Relaxed structures: Pm-3m CsPbCl3(100) on I-4 ZnGa2Te4(001)

5 cells of CsPbCl3(100) on 4 of ZnGa2Te4(001), with [02-1] along [100]; the film is strained by −5.0% and −5.0% in the plane and +1.6% along its normal. The learned potential PET-MAD placed the film on the substrate, for up to three pairs of terminations. DFT then relaxed up to 6 Å on each side of the interface, with the rest of the substrate held and the rest of the film rigid, and the same atoms of each slab alone.

The interface (60 Cl, 20 Cs, 32 Ga, 20 Pb, 64 Te and 16 Zn atoms), relaxed in r2SCAN+rVV10:
212
Lattice="11.9549 0 0 0 11.9549 0 0 0 60.48" pbc="T T F"
Ga 2.895 11.887 7.278
Ga 8.872 11.887 7.278
Te 4.63 10.312 9.045
Te 10.608 10.312 9.045
Te 1.328 1.666 9.054
Te 7.305 1.666 9.054
Te 4.006 4.975 9.119
Te 9.983 4.975 9.119
Te 1.985 6.967 9.117
Te 7.963 6.967 9.117
Ga 5.97 0.007 10.59
Ga 11.947 0.007 10.59
Zn 2.878 2.99 10.691
Zn 8.855 2.99 10.691
Ga 0.003 5.982 10.71
Ga 5.981 5.982 10.71
Zn 3.096 8.971 10.684
Zn 9.073 8.971 10.684
Te 4.394 1.435 12.198
Te 10.372 1.435 12.198
Te 1.575 10.527 12.191
Te 7.553 10.527 12.191
Te 1.542 4.595 12.32
Te 7.52 4.595 12.32
Te 4.434 7.367 12.313
Te 10.411 7.367 12.313
Ga 0 2.989 13.659
Ga 5.978 2.989 13.659
Ga 0 8.966 13.659
Ga 5.978 8.966 13.659
Te 1.596 1.409 15.037
Te 7.574 1.409 15.037
Te 4.381 4.569 15.037
Te 10.359 4.569 15.037
Te 1.596 7.386 15.037
Te 7.574 7.386 15.037
Te 4.381 10.546 15.037
Te 10.359 10.546 15.037
Zn 0 0 16.614
Zn 5.978 0 16.614
Ga 2.989 2.989 16.614
Ga 8.966 2.989 16.614
Zn 0 5.978 16.614
Zn 5.978 5.978 16.614
Ga 2.989 8.966 16.614
Ga 8.966 8.966 16.614
Te 4.569 1.596 18.192
Te 10.546 1.596 18.192
Te 1.409 4.381 18.192
Te 7.386 4.381 18.192
Te 4.569 7.574 18.192
Te 10.546 7.574 18.192
Te 1.409 10.359 18.192
Te 7.386 10.359 18.192
Ga 2.989 0 19.57
Ga 8.966 0 19.57
Ga 2.989 5.978 19.57
Ga 8.966 5.978 19.57
Te 1.393 1.58 20.948
Te 7.37 1.58 20.948
Te 4.585 4.397 20.948
Te 10.562 4.397 20.948
Te 1.393 7.558 20.948
Te 7.37 7.558 20.948
Te 4.585 10.375 20.948
Te 10.562 10.375 20.948
Ga 0 0 22.526
Ga 5.978 0 22.526
Zn 2.989 2.989 22.526
Zn 8.966 2.989 22.526
Ga 0 5.978 22.526
Ga 5.978 5.978 22.526
Zn 2.989 8.966 22.526
Zn 8.966 8.966 22.526
Te 4.397 1.393 24.103
Te 10.375 1.393 24.103
Te 1.58 4.585 24.103
Te 7.558 4.585 24.103
Te 4.397 7.37 24.103
Te 10.375 7.37 24.103
Te 1.58 10.562 24.103
Te 7.558 10.562 24.103
Ga 0 2.989 25.481
Ga 5.978 2.989 25.481
Ga 0 8.966 25.481
Ga 5.978 8.966 25.481
Te 1.588 1.394 26.839
Te 7.576 1.364 26.819
Te 4.341 4.572 26.831
Te 1.636 7.363 26.807
Te 4.414 10.582 26.846
Te 10.343 10.57 26.83
Te 10.348 4.599 26.861
Te 7.608 7.38 26.868
Ga 3.113 2.854 28.41
Ga 8.988 2.907 28.381
Zn 0.058 5.974 28.396
Zn 5.931 6.009 28.372
Ga 8.947 9.046 28.439
Ga 2.869 9.095 28.368
Zn 11.89 0.089 28.464
Zn 6.067 11.887 28.506
Te 7.195 4.218 29.949
Te 4.573 7.747 29.944
Te 1.24 10.303 29.935
Te 4.463 1.372 29.993
Te 10.572 1.735 30.041
Te 1.491 4.31 29.986
Te 10.683 7.668 30.052
Te 7.454 10.326 30.107
Ga 8.994 5.854 30.663
Ga 3.049 6.039 31.094
Pb 9.221 11.9 32.323
Cl 4.591 5.225 32.582
Cl 1.592 6.9 32.642
Cl 9.062 5.65 32.942
Pb 2.108 9.807 33.019
Pb 4.478 2.29 33.089
Pb 11.788 4.336 33.116
Pb 6.648 7.587 33.059
Cl 7.042 1.362 33.309
Cl 11.507 10.532 33.419
Cl 10.521 2.16 33.842
Cl 8.071 9.623 33.871
Cl 3.311 0.055 34.094
Cl 2.024 3.361 34.196
Cl 4.526 8.616 34.155
Cl 6.966 6.672 35.647
Cl 11.454 5.208 35.721
Cl 4.905 2.684 35.91
Cl 1.734 9.316 35.896
Cl 9.249 11.928 36.036
Cs 8.239 3.426 36.09
Cs 3.276 5.995 36.121
Cs 10.342 8.489 36.14
Cs 0.702 0.885 36.174
Cs 5.878 11.037 36.155
Cl 6.869 1.185 38.754
Pb 4.478 2.381 38.754
Cl 10.456 2.381 38.754
Cl 2.087 3.576 38.754
Cl 5.674 4.772 38.754
Pb 11.651 4.772 38.754
Cl 9.26 5.967 38.754
Cl 0.892 7.163 38.754
Pb 6.869 7.163 38.754
Cl 4.478 8.358 38.754
Pb 2.087 9.554 38.754
Cl 8.065 9.554 38.754
Cl 11.651 10.749 38.754
Cl 3.283 11.945 38.754
Pb 9.26 11.945 38.754
Cs 0.892 1.185 41.612
Cl 4.478 2.381 41.612
Cs 8.065 3.576 41.612
Cl 11.651 4.772 41.612
Cs 3.283 5.967 41.612
Cl 6.869 7.163 41.612
Cs 10.456 8.358 41.612
Cl 2.087 9.554 41.612
Cs 5.674 10.749 41.612
Cl 9.26 11.945 41.612
Cl 6.869 1.185 44.47
Pb 4.478 2.381 44.47
Cl 10.456 2.381 44.47
Cl 2.087 3.576 44.47
Cl 5.674 4.772 44.47
Pb 11.651 4.772 44.47
Cl 9.26 5.967 44.47
Cl 0.892 7.163 44.47
Pb 6.869 7.163 44.47
Cl 4.478 8.358 44.47
Pb 2.087 9.554 44.47
Cl 8.065 9.554 44.47
Cl 11.651 10.749 44.47
Cl 3.283 11.945 44.47
Pb 9.26 11.945 44.47
Cs 0.892 1.185 47.329
Cl 4.478 2.381 47.329
Cs 8.065 3.576 47.329
Cl 11.651 4.772 47.329
Cs 3.283 5.967 47.329
Cl 6.869 7.163 47.329
Cs 10.456 8.358 47.329
Cl 2.087 9.554 47.329
Cs 5.674 10.749 47.329
Cl 9.26 11.945 47.329
Cl 3.242 0.012 49.95
Cl 6.877 1.183 49.933
Cl 10.415 2.403 49.95
Cl 2.095 3.574 49.933
Cl 5.633 4.794 49.95
Cl 9.268 5.965 49.933
Cl 0.851 7.185 49.95
Cl 4.486 8.356 49.933
Cl 8.024 9.576 49.95
Cl 11.659 10.747 49.933
Pb 4.482 2.377 50.304
Pb 11.655 4.768 50.304
Pb 6.873 7.159 50.304
Pb 2.091 9.55 50.304
Pb 9.264 11.941 50.304
Cs 0.883 1.189 52.544
Cs 8.056 3.58 52.544
Cs 3.274 5.971 52.544
Cs 10.447 8.362 52.544
Cs 5.665 10.753 52.544
Cl 4.451 2.388 53.15
Cl 11.624 4.779 53.15
Cl 6.842 7.17 53.15
Cl 2.06 9.561 53.15
Cl 9.233 11.952 53.15

The strained slab of Pm-3m CsPbCl3(100) alone (60 Cl, 20 Cs and 20 Pb atoms), relaxed in r2SCAN+rVV10:
100
Lattice="11.9549 0 0 0 11.9549 0 0 0 33.6" pbc="T T F"
Pb 4.487 2.391 6.762
Pb 11.665 4.782 6.764
Pb 6.863 7.16 6.769
Pb 2.091 9.537 6.766
Pb 9.26 11.944 6.754
Cl 6.877 1.197 7.333
Cl 10.474 2.38 7.288
Cl 2.102 3.59 7.337
Cl 9.267 5.975 7.304
Cl 8.041 9.566 7.319
Cl 11.644 10.722 7.301
Cl 3.288 11.944 7.258
Cl 5.687 4.77 7.383
Cl 0.898 7.161 7.404
Cl 4.47 8.333 7.369
Cl 4.471 2.347 9.546
Cl 11.634 4.745 9.549
Cl 2.095 9.607 9.549
Cl 9.28 11.95 9.538
Cl 6.904 7.172 9.554
Cs 0.903 1.179 9.693
Cs 8.094 3.57 9.714
Cs 3.296 5.953 9.746
Cs 10.449 8.366 9.718
Cs 5.676 10.758 9.709
Cl 3.292 -0.001 12.45
Pb 9.27 -0.001 12.45
Cl 6.879 1.195 12.45
Pb 4.487 2.39 12.45
Cl 10.465 2.39 12.45
Cl 2.096 3.586 12.45
Cl 5.683 4.781 12.45
Pb 11.66 4.781 12.45
Cl 9.27 5.976 12.45
Cl 0.901 7.172 12.45
Pb 6.879 7.172 12.45
Cl 4.487 8.367 12.45
Pb 2.096 9.563 12.45
Cl 8.074 9.563 12.45
Cl 11.66 10.758 12.45
Cl 9.27 -0.001 15.308
Cs 0.901 1.195 15.308
Cl 4.487 2.39 15.308
Cs 8.074 3.586 15.308
Cl 11.66 4.781 15.308
Cs 3.292 5.976 15.308
Cl 6.879 7.172 15.308
Cs 10.465 8.367 15.308
Cl 2.096 9.563 15.308
Cs 5.683 10.758 15.308
Cl 3.292 -0.001 18.167
Pb 9.27 -0.001 18.167
Cl 6.879 1.195 18.167
Pb 4.487 2.39 18.167
Cl 10.465 2.39 18.167
Cl 2.096 3.586 18.167
Cl 5.683 4.781 18.167
Pb 11.66 4.781 18.167
Cl 9.27 5.976 18.167
Cl 0.901 7.172 18.167
Pb 6.879 7.172 18.167
Cl 4.487 8.367 18.167
Pb 2.096 9.563 18.167
Cl 8.074 9.563 18.167
Cl 11.66 10.758 18.167
Cl 9.27 -0.001 21.025
Cs 0.901 1.195 21.025
Cl 4.487 2.39 21.025
Cs 8.074 3.586 21.025
Cl 11.66 4.781 21.025
Cs 3.292 5.976 21.025
Cl 6.879 7.172 21.025
Cs 10.465 8.367 21.025
Cl 2.096 9.563 21.025
Cs 5.683 10.758 21.025
Cl 3.251 0.021 23.646
Cl 6.886 1.192 23.63
Cl 10.424 2.413 23.646
Cl 2.104 3.583 23.63
Cl 5.642 4.803 23.646
Cl 9.277 5.974 23.63
Cl 0.86 7.194 23.646
Cl 4.495 8.365 23.63
Cl 8.033 9.585 23.646
Cl 11.668 10.756 23.63
Pb 4.492 2.386 24
Pb 11.665 4.777 24
Pb 6.883 7.168 24
Pb 2.101 9.559 24
Pb 9.274 11.95 24
Cs 0.893 1.198 26.24
Cs 8.066 3.589 26.24
Cs 3.284 5.98 26.24
Cs 10.457 8.371 26.24
Cs 5.675 10.762 26.24
Cl 9.243 0.006 26.846
Cl 4.461 2.397 26.846
Cl 11.634 4.788 26.846
Cl 6.852 7.179 26.846
Cl 2.07 9.57 26.846

The interface (60 Cl, 20 Cs, 32 Ga, 20 Pb, 64 Te and 16 Zn atoms), relaxed in r2SCAN+rVV10:
212
Lattice="11.9549 0 0 0 11.9549 0 0 0 60.48" pbc="T T F"
Ga 2.895 11.887 7.269
Ga 8.872 11.887 7.269
Te 1.328 1.666 9.044
Te 7.305 1.666 9.044
Te 4.63 10.312 9.035
Te 10.608 10.312 9.035
Te 4.006 4.975 9.11
Te 9.983 4.975 9.11
Te 1.985 6.967 9.107
Te 7.963 6.967 9.107
Ga 5.97 0.007 10.58
Ga 11.947 0.007 10.58
Zn 2.878 2.99 10.682
Zn 8.855 2.99 10.682
Ga 0.003 5.982 10.7
Ga 5.981 5.982 10.7
Zn 3.096 8.971 10.674
Zn 9.073 8.971 10.674
Te 4.394 1.435 12.188
Te 10.372 1.435 12.188
Te 1.575 10.527 12.182
Te 7.553 10.527 12.182
Te 1.542 4.595 12.311
Te 7.52 4.595 12.311
Te 4.434 7.367 12.303
Te 10.411 7.367 12.303
Ga 0 2.989 13.649
Ga 5.978 2.989 13.649
Ga 0 8.966 13.649
Ga 5.978 8.966 13.649
Te 1.596 1.409 15.027
Te 7.574 1.409 15.027
Te 4.381 4.569 15.027
Te 10.359 4.569 15.027
Te 1.596 7.386 15.027
Te 7.574 7.386 15.027
Te 4.381 10.546 15.027
Te 10.359 10.546 15.027
Zn 0 0 16.605
Zn 5.978 0 16.605
Ga 2.989 2.989 16.605
Ga 8.966 2.989 16.605
Zn 0 5.978 16.605
Zn 5.978 5.978 16.605
Ga 2.989 8.966 16.605
Ga 8.966 8.966 16.605
Te 4.569 1.596 18.182
Te 10.546 1.596 18.182
Te 1.409 4.381 18.182
Te 7.386 4.381 18.182
Te 4.569 7.574 18.182
Te 10.546 7.574 18.182
Te 1.409 10.359 18.182
Te 7.386 10.359 18.182
Ga 2.989 0 19.56
Ga 8.966 0 19.56
Ga 2.989 5.978 19.56
Ga 8.966 5.978 19.56
Te 1.393 1.58 20.939
Te 7.37 1.58 20.939
Te 4.585 4.397 20.939
Te 10.562 4.397 20.939
Te 1.393 7.558 20.939
Te 7.37 7.558 20.939
Te 4.585 10.375 20.939
Te 10.562 10.375 20.939
Ga 0 0 22.516
Ga 5.978 0 22.516
Zn 2.989 2.989 22.516
Zn 8.966 2.989 22.516
Ga 0 5.978 22.516
Ga 5.978 5.978 22.516
Zn 2.989 8.966 22.516
Zn 8.966 8.966 22.516
Te 4.397 1.393 24.093
Te 10.375 1.393 24.093
Te 1.58 4.585 24.093
Te 7.558 4.585 24.093
Te 4.397 7.37 24.093
Te 10.375 7.37 24.093
Te 1.58 10.562 24.093
Te 7.558 10.562 24.093
Ga 0 2.989 25.472
Ga 5.978 2.989 25.472
Ga 0 8.966 25.472
Ga 5.978 8.966 25.472
Te 1.585 1.363 26.787
Te 4.337 4.599 26.783
Te 10.295 4.591 26.781
Te 1.628 7.367 26.821
Te 4.425 10.594 26.836
Te 7.578 1.405 26.862
Te 7.637 7.41 26.857
Te 10.37 10.527 26.9
Ga 3.047 2.881 28.325
Zn 6.054 5.88 28.289
Zn 11.855 6.037 28.307
Ga 9.116 2.882 28.412
Ga 2.905 9.113 28.357
Zn 5.986 0.048 28.539
Ga 8.862 9.08 28.524
Zn 0.069 11.877 28.502
Te 1.224 4.288 29.918
Te 4.719 7.617 29.864
Te 4.474 1.63 30.002
Te 10.7 1.622 29.987
Te 7.35 4.254 29.972
Te 10.574 7.59 30.052
Te 1.462 10.292 30.088
Te 7.439 10.496 30.12
Ga 2.755 6.195 30.585
Ga 8.921 5.923 31.151
Cs 4.427 10.202 32.479
Cs 1.719 1.66 32.581
Cl 7.77 7.255 32.663
Cl 9.947 4.571 32.794
Cl 2.475 6.602 32.886
Cs 8.8 0.747 33.071
Cl 5.409 1.413 33.314
Cs 5.494 4.798 33.268
Cl 11.809 10.931 33.375
Cs 11.148 7.643 33.864
Cl 2.799 3.228 35.521
Cl 3.437 11.047 35.6
Pb 4.964 1.398 35.968
Pb 9.668 3.953 36.014
Pb 0.516 11.13 35.999
Cl 7.165 11.652 36.006
Cl 6.897 3.489 36.063
Pb 2.643 6.096 36.096
Pb 7.487 8.845 36.115
Cl 10.873 1.479 36.206
Cl 5.184 7.25 36.22
Cl 1.381 8.477 36.409
Cl 10.064 9.798 36.444
Cl 0.099 5.212 36.505
Cl 8.803 6.512 36.499
Cs 8.648 0.35 38.906
Cl 5.062 1.546 38.906
Cs 1.475 2.741 38.906
Cl 9.844 3.937 38.906
Cs 6.257 5.132 38.906
Cl 2.671 6.328 38.906
Cs 11.039 7.523 38.906
Cl 7.453 8.719 38.906
Cs 3.866 9.914 38.906
Cl 0.28 11.11 38.906
Cl 2.671 0.35 41.765
Pb 5.062 1.546 41.765
Cl 11.039 1.546 41.765
Cl 7.453 2.741 41.765
Cl 3.866 3.937 41.765
Pb 9.844 3.937 41.765
Cl 0.28 5.132 41.765
Pb 2.671 6.328 41.765
Cl 8.648 6.328 41.765
Cl 5.062 7.523 41.765
Cl 1.475 8.719 41.765
Pb 7.453 8.719 41.765
Cl 9.844 9.914 41.765
Pb 0.28 11.11 41.765
Cl 6.257 11.11 41.765
Cs 8.648 0.35 44.623
Cl 5.062 1.546 44.623
Cs 1.475 2.741 44.623
Cl 9.844 3.937 44.623
Cs 6.257 5.132 44.623
Cl 2.671 6.328 44.623
Cs 11.039 7.523 44.623
Cl 7.453 8.719 44.623
Cs 3.866 9.914 44.623
Cl 0.28 11.11 44.623
Cl 2.671 0.35 47.481
Pb 5.062 1.546 47.481
Cl 11.039 1.546 47.481
Cl 7.453 2.741 47.481
Cl 3.866 3.937 47.481
Pb 9.844 3.937 47.481
Cl 0.28 5.132 47.481
Pb 2.671 6.328 47.481
Cl 8.648 6.328 47.481
Cl 5.062 7.523 47.481
Cl 1.475 8.719 47.481
Pb 7.453 8.719 47.481
Cl 9.844 9.914 47.481
Pb 0.28 11.11 47.481
Cl 6.257 11.11 47.481
Cs 8.651 0.346 50.237
Cs 1.478 2.737 50.237
Cs 6.26 5.128 50.237
Cs 11.042 7.519 50.237
Cs 3.869 9.91 50.237
Cl 5.062 1.535 50.383
Cl 9.844 3.926 50.383
Cl 2.671 6.317 50.383
Cl 7.453 8.708 50.383
Cl 0.28 11.099 50.383
Cl 2.676 0.351 52.606
Cl 11.042 1.538 52.605
Cl 7.458 2.742 52.606
Cl 3.869 3.929 52.605
Cl 0.285 5.133 52.606
Cl 8.651 6.32 52.605
Cl 5.067 7.524 52.606
Cl 1.478 8.71 52.605
Cl 9.849 9.915 52.606
Cl 6.26 11.101 52.605
Pb 5.069 1.539 53.174
Pb 9.851 3.93 53.174
Pb 2.678 6.321 53.174
Pb 7.46 8.712 53.174
Pb 0.287 11.103 53.174

The strained slab of Pm-3m CsPbCl3(100) alone (60 Cl, 20 Cs and 20 Pb atoms), relaxed in r2SCAN+rVV10:
100
Lattice="11.9549 0 0 0 11.9549 0 0 0 33.6" pbc="T T F"
Cl 9.733 3.685 6.709
Cs 8.572 0.067 6.822
Cl 5.233 1.465 6.844
Cs 1.839 2.72 6.8
Cs 5.832 5.218 6.817
Cl 2.434 6.452 6.834
Cl 7.346 8.552 6.839
Cl 0.376 11.418 6.847
Cs 11.172 8.116 6.852
Cs 3.874 9.965 7.36
Cl 3.833 3.963 9.447
Pb 9.814 3.936 9.46
Cl 11.308 6.32 9.534
Cl 9.803 9.988 9.475
Cl 8.288 1.611 9.648
Cl 0.245 2.473 9.596
Cl 7.469 5.469 9.584
Pb 5.376 1.589 9.7
Pb 2.294 6.329 9.681
Cl 4.74 7.612 9.747
Pb 7.459 8.399 9.679
Cl 1.497 9.041 9.703
Pb 0.238 11.506 9.706
Cl 2.942 0.291 9.81
Cl 6.165 10.838 9.787
Cs 8.643 0.34 12.622
Cl 5.056 1.535 12.622
Cs 1.47 2.731 12.622
Cl 9.838 3.926 12.622
Cs 6.252 5.122 12.622
Cl 2.666 6.317 12.622
Cs 11.034 7.513 12.622
Cl 7.447 8.708 12.622
Cs 3.861 9.904 12.622
Cl 0.275 11.099 12.622
Cl 2.666 0.34 15.48
Pb 5.056 1.535 15.48
Cl 11.034 1.535 15.48
Cl 7.447 2.731 15.48
Cl 3.861 3.926 15.48
Pb 9.838 3.926 15.48
Cl 0.275 5.122 15.48
Pb 2.666 6.317 15.48
Cl 8.643 6.317 15.48
Cl 5.056 7.513 15.48
Cl 1.47 8.708 15.48
Pb 7.447 8.708 15.48
Cl 9.838 9.904 15.48
Pb 0.275 11.099 15.48
Cl 6.252 11.099 15.48
Cs 8.643 0.34 18.338
Cl 5.056 1.535 18.338
Cs 1.47 2.731 18.338
Cl 9.838 3.926 18.338
Cs 6.252 5.122 18.338
Cl 2.666 6.317 18.338
Cs 11.034 7.513 18.338
Cl 7.447 8.708 18.338
Cs 3.861 9.904 18.338
Cl 0.275 11.099 18.338
Cl 2.666 0.34 21.197
Pb 5.056 1.535 21.197
Cl 11.034 1.535 21.197
Cl 7.447 2.731 21.197
Cl 3.861 3.926 21.197
Pb 9.838 3.926 21.197
Cl 0.275 5.122 21.197
Pb 2.666 6.317 21.197
Cl 8.643 6.317 21.197
Cl 5.056 7.513 21.197
Cl 1.47 8.708 21.197
Pb 7.447 8.708 21.197
Cl 9.838 9.904 21.197
Pb 0.275 11.099 21.197
Cl 6.252 11.099 21.197
Cs 8.646 0.335 23.953
Cs 1.473 2.726 23.953
Cs 6.255 5.117 23.953
Cs 11.037 7.508 23.953
Cs 3.864 9.899 23.953
Cl 5.056 1.525 24.099
Cl 9.838 3.916 24.099
Cl 2.665 6.307 24.099
Cl 7.447 8.698 24.099
Cl 0.274 11.089 24.099
Cl 2.671 0.341 26.321
Cl 11.037 1.527 26.321
Cl 7.453 2.732 26.321
Cl 3.864 3.918 26.321
Cl 0.28 5.122 26.321
Cl 8.646 6.309 26.321
Cl 5.062 7.513 26.321
Cl 1.473 8.7 26.321
Cl 9.844 9.905 26.321
Cl 6.255 11.091 26.321
Pb 5.063 1.529 26.89
Pb 9.845 3.92 26.89
Pb 2.672 6.311 26.89
Pb 7.454 8.701 26.89
Pb 0.281 11.092 26.89
